Relaxed point defects in H2C5Si5 (P-3m1)

Each is one defect in a periodic cell, named by the atoms that it adds and removes. Nearby atoms may have rearranged, and its site needn't be the most stable one. Unless it was free, the lattice is the bulk crystal's, which may come from another functional.

Si in place of one H atom (C90H35Si91, charge +2, atomic moments summing to 0.5 μB), loosely relaxed in r2SCAN+rVV10:
216
Lattice="9.2417 0 0 4.6209 8.0036 0 0 0 29.9141" pbc="T T T"
H 3.089 1.764 0.837
H 6.176 1.764 0.837
H 9.253 1.765 0.84
H 4.633 4.438 0.837
H 7.715 4.436 0.837
H 10.791 4.436 0.836
H 6.171 7.101 0.841
H 9.253 7.098 0.837
H 12.335 7.101 0.841
C 3.089 1.763 1.942
C 6.171 1.763 1.942
C 9.251 1.763 1.944
C 4.63 4.432 1.942
C 7.711 4.431 1.942
C 10.791 4.432 1.941
C 6.17 7.099 1.946
C 9.251 7.098 1.942
C 12.332 7.099 1.945
Si 1.552 0.876 2.524
Si 4.633 0.876 2.52
Si 7.713 0.876 2.524
Si 3.092 3.544 2.52
Si 6.173 3.544 2.52
Si 9.253 3.545 2.523
Si 4.632 6.211 2.526
Si 7.714 6.212 2.523
Si 10.793 6.212 2.523
C 1.553 0.877 4.419
C 4.633 0.876 4.414
C 7.713 0.877 4.419
C 3.092 3.545 4.413
C 6.174 3.545 4.414
C 9.254 3.546 4.417
C 4.633 6.211 4.421
C 7.714 6.211 4.418
C 10.793 6.212 4.418
Si 1.555 2.659 5.032
Si 4.635 2.657 5.027
Si 7.716 2.659 5.033
Si 3.093 5.323 5.034
Si 6.177 5.323 5.035
Si 9.256 5.325 5.037
Si 4.635 7.993 5.034
Si 7.717 7.992 5.032
Si 10.795 7.992 5.033
C 1.558 2.659 6.931
C 4.636 2.657 6.923
C 7.716 2.659 6.932
C 3.094 5.321 6.935
C 6.179 5.321 6.936
C 9.258 5.324 6.938
C 4.637 7.992 6.934
C 7.72 7.992 6.933
C 10.796 7.992 6.933
Si 3.102 1.771 7.536
Si 6.175 1.772 7.536
Si 9.26 1.774 7.533
Si 4.639 4.432 7.539
Si 6.183 7.102 7.536
Si 9.26 7.103 7.547
Si 12.337 7.102 7.536
Si 7.723 4.436 7.551
Si 10.797 4.436 7.551
C 3.105 1.773 9.435
C 6.175 1.774 9.435
C 9.261 1.771 9.435
C 4.641 4.431 9.439
C 6.184 7.102 9.442
C 12.338 7.102 9.442
C 7.725 4.434 9.465
C 10.797 4.433 9.466
C 9.261 7.103 9.458
Si 1.567 0.889 10.022
Si 7.717 0.889 10.021
Si 4.643 6.208 10.028
Si 4.642 0.884 10.061
Si 3.104 3.548 10.066
Si 6.181 3.549 10.066
Si 9.263 3.539 10.082
Si 7.726 6.214 10.067
Si 10.8 6.214 10.066
C 1.578 0.886 11.925
C 7.71 0.885 11.922
C 4.645 6.214 11.942
C 4.644 0.882 11.968
C 9.265 3.531 12.036
C 3.106 3.551 11.972
C 6.183 3.551 11.971
C 7.729 6.213 12.006
C 10.802 6.213 12.002
Si 9.262 1.719 12.527
Si 6.177 7.116 12.461
Si 12.348 7.115 12.458
Si 3.109 1.773 12.564
Si 6.174 1.773 12.563
Si 4.642 4.43 12.576
Si 7.708 4.425 12.617
Si 10.819 4.425 12.616
Si 9.264 7.121 12.606
H 5.917 7.309 14.04
H 12.586 7.302 14.037
H 3.053 1.742 14.057
H 6.227 1.742 14.056
H 7.68 4.43 14.104
H 10.837 4.434 14.103
H 4.639 4.471 14.065
H 9.263 7.128 14.093
Si 9.25 0.47 14.725
H 4.593 0.899 15.833
H 7.879 0.94 15.839
H 1.34 0.951 15.843
H 3.056 3.574 15.839
H 6.136 3.58 15.838
H 7.665 6.249 15.84
H 10.773 6.249 15.839
H 9.218 3.512 15.854
H 4.6 6.233 15.858
Si 4.593 0.891 17.322
Si 3.051 3.578 17.329
Si 6.136 3.579 17.328
Si 9.215 3.581 17.35
Si 7.682 6.237 17.334
Si 10.748 6.238 17.333
Si 7.685 0.908 17.449
Si 4.595 6.226 17.361
Si 1.504 0.909 17.455
C 3.052 1.79 17.929
C 6.131 1.79 17.925
C 4.59 4.451 17.945
C 7.67 4.46 17.942
C 10.753 4.46 17.941
C 6.131 7.126 17.939
C 9.212 7.126 17.941
C 12.294 7.125 17.938
C 9.212 1.803 17.982
Si 7.673 4.461 19.849
Si 10.756 4.461 19.849
Si 9.215 7.126 19.847
Si 3.057 1.795 19.857
Si 6.131 1.794 19.856
Si 9.214 1.803 19.891
Si 4.594 4.455 19.85
Si 6.136 7.122 19.864
Si 12.294 7.123 19.863
C 1.518 0.903 20.469
C 4.596 0.904 20.462
C 7.674 0.904 20.469
C 3.055 3.571 20.466
C 6.136 3.571 20.465
C 9.216 3.58 20.476
C 4.596 6.237 20.466
C 7.677 6.239 20.468
C 10.756 6.24 20.467
Si 1.518 0.904 22.375
Si 4.597 0.904 22.37
Si 7.675 0.904 22.375
Si 3.056 3.571 22.369
Si 6.137 3.571 22.369
Si 9.217 3.576 22.375
Si 4.596 6.239 22.371
Si 7.678 6.24 22.37
Si 10.757 6.24 22.369
C 3.06 0.016 22.981
C 6.138 0.016 22.982
C 9.22 0.017 22.98
C 4.599 2.684 22.98
C 7.68 2.685 22.982
C 10.76 2.685 22.982
C 6.14 5.352 22.98
C 9.22 5.354 22.984
C 12.3 5.352 22.98
Si 3.061 0.016 24.88
Si 6.14 0.016 24.88
Si 9.221 0.016 24.879
Si 4.6 2.683 24.878
Si 7.68 2.684 24.88
Si 10.762 2.684 24.88
Si 6.141 5.351 24.878
Si 9.221 5.353 24.881
Si 12.302 5.351 24.879
C 3.062 1.796 25.497
C 6.143 1.796 25.498
C 9.223 1.796 25.497
C 4.603 4.464 25.496
C 7.683 4.464 25.497
C 10.764 4.464 25.497
C 6.143 7.132 25.496
C 9.224 7.132 25.499
C 12.304 7.132 25.496
Si 3.063 1.796 27.39
Si 6.143 1.796 27.39
Si 9.224 1.796 27.39
Si 4.603 4.464 27.389
Si 7.683 4.464 27.39
Si 10.765 4.464 27.39
Si 6.144 7.131 27.389
Si 9.224 7.132 27.392
Si 12.304 7.131 27.389
C 1.525 0.909 27.971
C 4.606 0.909 27.972
C 7.686 0.909 27.971
C 3.066 3.577 27.971
C 6.146 3.577 27.971
C 9.227 3.577 27.971
C 4.606 6.244 27.97
C 7.686 6.245 27.971
C 10.767 6.244 27.971
H 1.523 0.905 29.075
H 4.603 0.907 29.077
H 7.684 0.905 29.075
H 3.063 3.574 29.076
H 6.143 3.574 29.076
H 9.224 3.574 29.075
H 4.603 6.242 29.074
H 7.683 6.241 29.076
H 10.766 6.241 29.076

C in place of one H atom (C91H35Si90, charge +1), loosely relaxed in r2SCAN+rVV10:
216
Lattice="9.2417 0 0 4.6209 8.0036 0 0 0 29.9141" pbc="T T T"
H 3.088 1.788 0.814
H 6.171 1.79 0.816
H 9.25 1.791 0.817
H 4.629 4.452 0.816
H 7.711 4.453 0.819
H 10.787 4.453 0.817
H 6.173 7.125 0.814
H 9.248 7.122 0.814
H 12.329 7.126 0.815
C 3.086 1.785 1.919
C 6.167 1.786 1.921
C 9.247 1.786 1.922
C 4.626 4.453 1.921
C 7.707 4.453 1.924
C 10.787 4.453 1.922
C 6.167 7.122 1.918
C 9.247 7.121 1.918
C 12.327 7.122 1.92
Si 1.549 0.898 2.51
Si 4.629 0.898 2.509
Si 7.71 0.899 2.512
Si 3.088 3.566 2.511
Si 6.169 3.566 2.514
Si 9.25 3.566 2.516
Si 4.629 6.235 2.508
Si 7.709 6.234 2.511
Si 10.789 6.235 2.509
C 1.55 0.898 4.393
C 4.63 0.898 4.391
C 7.709 0.9 4.395
C 3.088 3.566 4.394
C 6.168 3.566 4.397
C 9.251 3.567 4.4
C 4.629 6.236 4.39
C 7.71 6.235 4.394
C 10.79 6.236 4.392
Si 0.011 0.012 5.02
Si 3.093 0.013 5.021
Si 6.172 0.012 5.023
Si 1.552 2.676 5.025
Si 4.629 2.677 5.023
Si 7.712 2.68 5.026
Si 3.092 5.349 5.017
Si 6.171 5.349 5.02
Si 9.253 5.35 5.024
C 0.013 0.012 6.906
C 3.097 0.014 6.908
C 6.174 0.014 6.909
C 1.554 2.675 6.913
C 4.631 2.675 6.908
C 7.712 2.682 6.912
C 3.094 5.35 6.9
C 6.171 5.35 6.905
C 9.257 5.352 6.911
Si 3.097 1.787 7.546
Si 6.174 1.793 7.538
Si 9.253 1.79 7.534
Si 4.633 4.456 7.522
Si 7.714 4.466 7.529
Si 10.802 4.458 7.523
Si 6.18 7.134 7.526
Si 9.259 7.135 7.539
Si 12.337 7.131 7.531
C 6.174 1.801 9.426
C 9.241 1.791 9.427
C 4.637 4.45 9.402
C 7.712 4.47 9.415
C 10.806 4.453 9.405
C 6.185 7.136 9.415
C 9.264 7.141 9.433
C 12.341 7.13 9.419
C 3.099 1.783 9.45
Si 9.258 3.582 10.011
Si 4.654 6.23 10.007
Si 10.801 6.23 10.029
Si 7.728 6.251 10.05
Si 1.546 0.907 10.059
Si 4.661 0.917 10.094
Si 7.689 0.905 10.079
Si 3.104 3.568 10.051
Si 6.177 3.573 10.053
C 7.836 0.701 11.923
C 6.178 3.615 11.934
C 9.251 3.575 11.9
C 4.696 6.19 11.867
C 10.801 6.192 11.915
C 7.749 6.262 11.948
C 1.555 0.907 12.008
C 4.683 0.926 12.014
C 3.107 3.562 11.962
Si 9.215 1.805 12.417
Si 10.789 4.431 12.536
Si 4.646 4.483 12.534
Si 7.724 4.471 12.539
Si 12.394 6.964 12.469
Si 6.18 7.101 12.544
Si 3.102 1.785 12.598
Si 9.301 7.131 12.563
Si 5.958 2.046 12.887
C 7.626 1.445 13.331
H 10.751 4.428 14.028
H 7.745 4.474 14.031
H 4.637 4.597 14.018
H 12.412 6.834 13.955
H 6.134 7.05 14.036
H 3.036 1.777 14.084
H 5.221 2.41 14.135
H 9.314 7.076 14.057
H 7.68 0.727 14.162
H 1.52 0.882 15.872
H 4.622 0.873 15.877
H 3.087 3.548 15.872
H 9.237 3.531 15.873
H 6.163 3.556 15.88
H 4.616 6.209 15.878
H 7.702 6.216 15.884
H 10.789 6.214 15.875
Si 1.548 0.861 17.359
Si 4.602 0.86 17.359
Si 3.077 3.543 17.357
Si 6.161 3.566 17.362
Si 9.233 3.561 17.359
Si 4.636 6.201 17.361
Si 7.699 6.212 17.369
Si 10.76 6.202 17.359
Si 7.695 0.873 17.795
C 3.072 1.76 17.981
C 6.141 1.771 17.981
C 9.247 1.769 17.984
C 4.614 4.429 17.989
C 7.697 4.432 17.991
C 10.775 4.428 17.983
C 6.155 7.097 17.99
C 9.237 7.097 17.991
C 12.316 7.081 17.983
Si 3.077 1.767 19.879
Si 6.129 1.783 19.922
Si 9.267 1.781 19.923
Si 4.615 4.43 19.882
Si 7.698 4.438 19.886
Si 10.781 4.43 19.88
Si 6.162 7.098 19.886
Si 9.236 7.098 19.887
Si 12.32 7.067 19.923
C 1.545 0.875 20.515
C 4.614 0.876 20.516
C 7.7 0.878 20.483
C 3.079 3.544 20.511
C 6.159 3.552 20.517
C 9.242 3.552 20.517
C 4.625 6.208 20.517
C 7.701 6.213 20.517
C 10.778 6.208 20.516
Si 1.545 0.879 22.414
Si 4.619 0.879 22.415
Si 7.702 0.879 22.413
Si 3.082 3.546 22.408
Si 6.161 3.549 22.416
Si 9.245 3.55 22.415
Si 4.624 6.211 22.415
Si 7.703 6.215 22.411
Si 10.783 6.211 22.415
C 1.544 2.659 23.026
C 4.624 2.66 23.026
C 7.706 2.658 23.02
C 3.085 5.326 23.026
C 6.166 5.328 23.028
C 9.245 5.328 23.027
C 4.624 7.996 23.02
C 7.705 7.994 23.027
C 10.786 7.995 23.02
Si 1.546 2.661 24.922
Si 4.626 2.661 24.923
Si 7.707 2.66 24.922
Si 3.086 5.328 24.923
Si 6.167 5.328 24.924
Si 9.247 5.328 24.924
Si 4.625 7.997 24.921
Si 7.707 7.997 24.924
Si 10.788 7.997 24.921
C 3.088 1.774 25.539
C 6.169 1.773 25.537
C 9.249 1.773 25.537
C 4.628 4.441 25.539
C 7.709 4.44 25.538
C 10.79 4.441 25.539
C 6.168 7.11 25.537
C 9.25 7.11 25.538
C 12.33 7.109 25.537
Si 3.09 1.775 27.434
Si 6.17 1.775 27.432
Si 9.25 1.774 27.432
Si 4.63 4.442 27.434
Si 7.71 4.442 27.433
Si 10.791 4.442 27.434
Si 6.17 7.11 27.432
Si 9.251 7.11 27.432
Si 12.331 7.11 27.432
C 1.552 0.887 28.01
C 4.633 0.887 28.01
C 7.713 0.887 28.01
C 3.092 3.555 28.012
C 6.173 3.555 28.011
C 9.253 3.555 28.01
C 4.632 6.223 28.01
C 7.713 6.223 28.009
C 10.794 6.223 28.01
H 1.548 0.885 29.114
H 4.631 0.884 29.115
H 7.71 0.885 29.115
H 3.089 3.553 29.117
H 6.172 3.552 29.116
H 9.25 3.552 29.115
H 4.63 6.223 29.115
H 7.71 6.221 29.113
H 10.791 6.222 29.115

C in place of one H atom (C91H35Si90, charge -1), loosely relaxed in r2SCAN+rVV10:
216
Lattice="9.2417 0 0 4.6209 8.0036 0 0 0 29.9141" pbc="T T T"
H 3.102 1.793 0.794
H 6.181 1.808 0.803
H 9.266 1.809 0.803
H 4.654 4.478 0.794
H 7.725 4.481 0.807
H 10.791 4.478 0.796
H 6.192 7.138 0.805
H 9.256 7.137 0.806
H 12.343 7.14 0.803
C 3.1 1.802 1.897
C 6.18 1.805 1.907
C 9.262 1.805 1.908
C 4.642 4.473 1.898
C 7.721 4.474 1.911
C 10.799 4.473 1.9
C 6.182 7.139 1.909
C 9.26 7.139 1.91
C 12.342 7.139 1.907
Si 1.564 0.918 2.499
Si 4.641 0.918 2.5
Si 7.723 0.918 2.5
Si 3.103 3.585 2.486
Si 6.182 3.586 2.5
Si 9.264 3.586 2.502
Si 4.644 6.252 2.499
Si 7.723 6.253 2.509
Si 10.803 6.252 2.501
C 1.565 0.919 4.376
C 4.64 0.919 4.377
C 7.723 0.918 4.376
C 3.102 3.586 4.359
C 6.182 3.589 4.378
C 9.266 3.588 4.38
C 4.644 6.252 4.376
C 7.724 6.255 4.389
C 10.803 6.252 4.378
Si 0.027 0.03 5.007
Si 3.105 0.034 5.022
Si 6.183 0.031 5.01
Si 1.572 2.702 5.008
Si 4.639 2.703 5.006
Si 7.725 2.701 5.009
Si 3.106 5.359 5.006
Si 6.184 5.367 5.021
Si 9.267 5.367 5.024
C 0.028 0.031 6.878
C 3.107 0.035 6.902
C 6.185 0.031 6.88
C 1.578 2.706 6.881
C 4.636 2.708 6.878
C 7.727 2.702 6.881
C 3.109 5.357 6.876
C 6.186 5.369 6.901
C 9.269 5.369 6.906
Si 3.111 1.815 7.541
Si 6.174 1.82 7.498
Si 9.283 1.819 7.496
Si 4.647 4.48 7.539
Si 7.727 4.477 7.534
Si 10.816 4.481 7.535
Si 12.351 7.133 7.499
Si 6.186 7.152 7.534
Si 9.273 7.154 7.54
C 9.281 1.823 9.349
C 12.349 7.135 9.345
C 3.115 1.812 9.433
C 6.167 1.825 9.351
C 4.656 4.484 9.426
C 7.725 4.478 9.416
C 10.818 4.486 9.42
C 6.19 7.153 9.415
C 9.276 7.159 9.421
Si 7.714 0.931 9.927
Si 1.557 0.929 10.049
Si 9.273 3.584 10.028
Si 4.678 0.939 10.075
Si 3.12 3.598 10.066
Si 6.195 3.567 10.069
Si 4.64 6.282 10.064
Si 7.738 6.264 10.05
Si 10.831 6.279 10.057
C 7.917 0.757 11.627
C 9.275 3.569 11.932
C 7.754 6.259 11.934
C 10.839 6.279 11.945
C 1.586 0.924 11.972
C 4.678 0.933 11.978
C 3.124 3.601 11.968
C 6.209 3.575 11.965
C 4.684 6.256 11.952
Si 9.204 1.75 12.398
Si 7.742 4.471 12.547
Si 3.118 1.814 12.579
Si 4.67 4.502 12.573
Si 10.814 4.489 12.561
Si 6.205 7.132 12.556
Si 9.299 7.146 12.551
Si 12.387 7.138 12.698
Si 6.042 1.916 12.881
C 7.63 1.005 13.141
H 7.762 4.49 14.035
H 10.757 4.464 14.044
H 12.363 6.412 14.037
H 6.237 7.119 14.045
H 9.274 7.127 14.043
H 3.087 1.793 14.064
H 4.69 4.503 14.055
H 5.392 2.26 14.174
H 1.509 0.874 15.878
H 4.596 0.858 15.885
H 7.688 0.863 15.872
H 3.07 3.532 15.879
H 6.152 3.546 15.885
H 9.22 3.515 15.878
H 4.6 6.2 15.88
H 7.687 6.198 15.885
H 10.766 6.201 15.882
Si 1.516 0.863 17.366
Si 4.6 0.861 17.369
Si 7.679 0.858 17.36
Si 3.061 3.53 17.365
Si 6.142 3.531 17.369
Si 9.222 3.525 17.368
Si 4.598 6.199 17.363
Si 7.682 6.197 17.37
Si 10.762 6.198 17.365
C 3.055 1.748 17.988
C 6.139 1.749 17.988
C 9.215 1.747 17.991
C 4.598 4.418 17.988
C 7.681 4.416 17.99
C 10.758 4.415 17.987
C 6.138 7.085 17.988
C 9.219 7.083 17.991
C 12.298 7.084 17.993
Si 3.061 1.753 19.877
Si 6.141 1.753 19.878
Si 9.22 1.751 19.878
Si 4.601 4.42 19.876
Si 7.681 4.42 19.879
Si 10.762 4.42 19.878
Si 6.14 7.088 19.878
Si 9.222 7.088 19.879
Si 12.302 7.088 19.88
C 1.522 0.865 20.514
C 4.603 0.866 20.517
C 7.683 0.865 20.517
C 3.063 3.533 20.515
C 6.143 3.534 20.516
C 9.224 3.533 20.515
C 4.603 6.2 20.517
C 7.683 6.201 20.516
C 10.763 6.2 20.517
Si 1.525 0.868 22.397
Si 4.606 0.868 22.4
Si 7.686 0.868 22.4
Si 3.065 3.535 22.398
Si 6.146 3.535 22.399
Si 9.227 3.535 22.398
Si 4.606 6.203 22.4
Si 7.686 6.204 22.399
Si 10.767 6.203 22.4
C 4.608 2.649 23.028
C 7.689 2.649 23.028
C 10.769 2.648 23.028
C 6.149 5.316 23.028
C 9.228 5.316 23.029
C 12.309 5.316 23.028
C 7.688 7.984 23.028
C 10.769 7.984 23.029
C 13.85 7.985 23.028
Si 7.69 2.65 24.912
Si 1.529 2.65 24.912
Si 4.61 2.65 24.913
Si 6.15 5.318 24.912
Si 9.231 5.318 24.913
Si 12.311 5.318 24.913
Si 7.69 7.986 24.912
Si 10.771 7.986 24.913
Si 13.851 7.986 24.912
C 3.072 1.763 25.542
C 6.152 1.763 25.542
C 9.233 1.763 25.542
C 4.612 4.431 25.542
C 7.693 4.431 25.542
C 10.773 4.431 25.542
C 6.152 7.099 25.542
C 9.233 7.099 25.543
C 12.314 7.099 25.542
Si 3.073 1.765 27.427
Si 6.153 1.764 27.427
Si 9.234 1.764 27.427
Si 4.612 4.432 27.427
Si 7.693 4.432 27.427
Si 10.774 4.432 27.427
Si 6.153 7.1 27.427
Si 9.234 7.1 27.427
Si 12.314 7.1 27.427
C 1.535 0.878 28.013
C 4.615 0.877 28.014
C 7.696 0.877 28.013
C 3.075 3.545 28.014
C 6.156 3.545 28.013
C 9.236 3.545 28.013
C 4.615 6.213 28.013
C 7.696 6.213 28.013
C 10.776 6.213 28.014
H 1.532 0.876 29.117
H 4.613 0.876 29.118
H 7.694 0.876 29.118
H 3.072 3.544 29.118
H 6.154 3.544 29.117
H 9.234 3.544 29.117
H 4.613 6.212 29.117
H 7.694 6.212 29.117
H 10.774 6.212 29.118

C in place of one H atom (C91H35Si90, charge +2, atomic moments summing to 0.5 μB), loosely relaxed in r2SCAN+rVV10:
216
Lattice="9.2417 0 0 4.6209 8.0036 0 0 0 29.9141" pbc="T T T"
H 3.093 1.787 0.82
H 6.173 1.788 0.82
H 9.252 1.789 0.821
H 4.633 4.449 0.82
H 7.714 4.45 0.822
H 10.794 4.451 0.823
H 6.176 7.122 0.817
H 9.253 7.122 0.818
H 12.331 7.125 0.818
C 3.09 1.784 1.924
C 6.17 1.785 1.924
C 9.251 1.785 1.925
C 4.63 4.451 1.924
C 7.711 4.451 1.927
C 10.792 4.451 1.927
C 6.171 7.12 1.921
C 9.251 7.12 1.923
C 12.331 7.121 1.922
Si 1.552 0.897 2.503
Si 4.633 0.897 2.504
Si 7.713 0.898 2.505
Si 3.093 3.564 2.506
Si 6.172 3.565 2.507
Si 9.254 3.565 2.508
Si 4.633 6.233 2.5
Si 7.713 6.233 2.504
Si 10.794 6.233 2.504
C 1.552 0.896 4.394
C 4.633 0.897 4.396
C 7.713 0.899 4.397
C 3.094 3.563 4.399
C 6.172 3.565 4.4
C 9.254 3.566 4.401
C 4.633 6.234 4.391
C 7.713 6.234 4.395
C 10.794 6.234 4.396
Si 0.014 0.01 5.009
Si 3.095 0.011 5.012
Si 6.175 0.011 5.014
Si 1.556 2.675 5.014
Si 4.636 2.674 5.017
Si 7.715 2.679 5.016
Si 3.096 5.347 5.008
Si 6.174 5.348 5.011
Si 9.255 5.349 5.014
C 0.014 0.012 6.907
C 3.096 0.013 6.909
C 6.177 0.014 6.913
C 1.559 2.673 6.912
C 4.639 2.672 6.919
C 7.715 2.682 6.915
C 3.098 5.346 6.902
C 6.172 5.351 6.907
C 9.256 5.351 6.911
Si 3.101 1.786 7.533
Si 6.185 1.789 7.532
Si 9.258 1.79 7.516
Si 4.637 4.455 7.516
Si 7.713 4.468 7.518
Si 10.803 4.458 7.506
Si 6.18 7.133 7.517
Si 9.257 7.134 7.526
Si 12.339 7.126 7.513
C 3.105 1.786 9.447
C 9.256 1.797 9.427
C 4.638 4.45 9.408
C 7.708 4.477 9.418
C 10.805 4.456 9.395
C 6.178 7.138 9.42
C 9.259 7.142 9.429
C 12.34 7.12 9.418
C 6.188 1.796 9.453
Si 1.558 0.909 10.039
Si 7.724 0.887 10.026
Si 3.1 3.572 10.037
Si 9.257 3.597 9.991
Si 4.65 6.227 10.007
Si 10.789 6.228 10.015
Si 7.721 6.259 10.046
Si 4.659 0.911 10.083
Si 6.179 3.58 10.05
C 3.092 3.57 11.949
C 6.17 3.623 11.942
C 9.228 3.616 11.885
C 4.667 6.208 11.886
C 10.758 6.185 11.902
C 7.788 0.657 11.951
C 1.518 0.921 11.991
C 4.68 0.932 12.005
C 7.718 6.285 11.952
Si 9.244 1.893 12.417
Si 10.777 4.437 12.536
Si 4.624 4.479 12.545
Si 12.328 6.901 12.506
Si 3.089 1.802 12.588
Si 7.703 4.505 12.552
Si 6.153 7.119 12.564
Si 9.274 7.134 12.571
Si 5.977 2.043 12.864
C 7.717 1.413 13.295
H 10.736 4.429 14.025
H 4.618 4.546 14.029
H 7.738 4.474 14.038
H 12.334 6.818 13.987
H 3.051 1.797 14.073
H 6.109 7.089 14.051
H 9.309 7.088 14.06
H 7.708 0.75 14.171
H 5.397 2.293 14.205
H 1.512 0.884 15.876
H 4.624 0.871 15.881
H 3.087 3.547 15.874
H 9.233 3.524 15.876
H 6.165 3.558 15.886
H 4.614 6.213 15.882
H 7.703 6.215 15.885
H 10.786 6.217 15.879
Si 1.547 0.861 17.368
Si 4.602 0.861 17.368
Si 3.077 3.542 17.364
Si 6.161 3.566 17.372
Si 9.232 3.56 17.368
Si 4.635 6.202 17.37
Si 7.699 6.211 17.375
Si 10.76 6.203 17.368
Si 7.694 0.873 17.832
C 3.072 1.76 17.979
C 6.137 1.773 17.983
C 9.249 1.77 17.986
C 4.613 4.429 17.988
C 7.696 4.432 17.99
C 10.775 4.427 17.98
C 6.155 7.097 17.988
C 9.236 7.097 17.99
C 12.316 7.077 17.984
Si 3.076 1.767 19.884
Si 6.128 1.783 19.928
Si 9.268 1.782 19.929
Si 4.614 4.431 19.887
Si 7.699 4.438 19.891
Si 10.781 4.43 19.883
Si 6.162 7.098 19.89
Si 9.236 7.098 19.891
Si 12.32 7.065 19.929
C 1.545 0.875 20.515
C 4.614 0.876 20.514
C 7.701 0.878 20.48
C 3.079 3.545 20.509
C 6.159 3.553 20.515
C 9.242 3.552 20.515
C 4.625 6.208 20.515
C 7.701 6.214 20.515
C 10.777 6.208 20.515
Si 1.545 0.879 22.417
Si 4.619 0.88 22.417
Si 7.703 0.879 22.417
Si 3.081 3.546 22.41
Si 9.245 3.55 22.417
Si 6.16 3.55 22.417
Si 4.624 6.211 22.417
Si 7.703 6.215 22.413
Si 10.782 6.211 22.417
C 1.544 2.66 23.024
C 4.624 2.66 23.024
C 7.705 2.659 23.019
C 3.085 5.327 23.024
C 6.166 5.328 23.026
C 9.245 5.328 23.026
C 4.624 7.996 23.019
C 7.705 7.995 23.026
C 10.786 7.996 23.019
Si 1.546 2.661 24.922
Si 4.625 2.662 24.922
Si 7.707 2.66 24.921
Si 3.086 5.328 24.922
Si 6.166 5.329 24.923
Si 9.247 5.329 24.923
Si 4.625 7.997 24.922
Si 7.707 7.998 24.923
Si 10.788 7.997 24.922
C 3.088 1.774 25.538
C 6.169 1.774 25.536
C 9.249 1.774 25.537
C 4.629 4.442 25.538
C 7.709 4.441 25.536
C 10.79 4.442 25.538
C 6.168 7.11 25.536
C 9.25 7.11 25.536
C 12.33 7.11 25.536
Si 3.089 1.775 27.431
Si 6.17 1.775 27.43
Si 9.251 1.775 27.43
Si 4.63 4.443 27.431
Si 7.71 4.442 27.43
Si 10.791 4.443 27.431
Si 6.169 7.111 27.43
Si 9.251 7.111 27.43
Si 12.331 7.111 27.43
C 1.552 0.888 28.01
C 4.633 0.888 28.01
C 7.713 0.888 28.009
C 3.092 3.556 28.011
C 6.173 3.556 28.01
C 9.253 3.556 28.01
C 4.632 6.224 28.01
C 7.713 6.224 28.007
C 10.794 6.224 28.01
H 1.548 0.886 29.115
H 4.631 0.885 29.115
H 7.71 0.886 29.114
H 3.089 3.554 29.116
H 6.171 3.552 29.114
H 9.249 3.553 29.114
H 4.629 6.223 29.114
H 7.71 6.221 29.112
H 10.791 6.223 29.114
